Relaxed crystal structures

MnTc2O4 (Fd-3m), relaxed in r2SCAN+U:
{"group": "Fd-3m", "origin": 2, "cell": {"a": 8.678}, "sites": [["Mn", "8a", 0.125, 0.125, 0.125], ["Tc", "16d", 0.5, 0.5, 0.5], ["O", "32e", 0.2589, 0.2589, 0.2589]]}
